Relaxed surfaces of SrLa2O4 (R-3m)

Miller indices refer to the conventional cell with roughly a = 4.0 Å, c = 30.0 Å. A slab's termination, or an adsorbate's site, needn't be the most stable one. Unless it was free, the lattice is the bulk crystal's, which may come from another functional.

A (0001) slab (4 La, 8 O and 2 Sr atoms), relaxed in r2SCAN:
14
Lattice="4.0098 0 0 -2.0049 3.4726 0 0 0 33.4808" pbc="T T F"
O 0 0 7.972
La 2.005 1.158 8.394
O 2.005 1.158 10.512
Sr 0 0 11.729
O 0 2.315 12.973
La 0 2.315 15.118
O 0 0 15.641
O 0 2.315 17.84
La 0 0 18.363
O 0 0 20.508
Sr 0 2.315 21.751
O 2.005 1.158 22.969
La 2.005 1.158 25.087
O 0 2.315 25.509
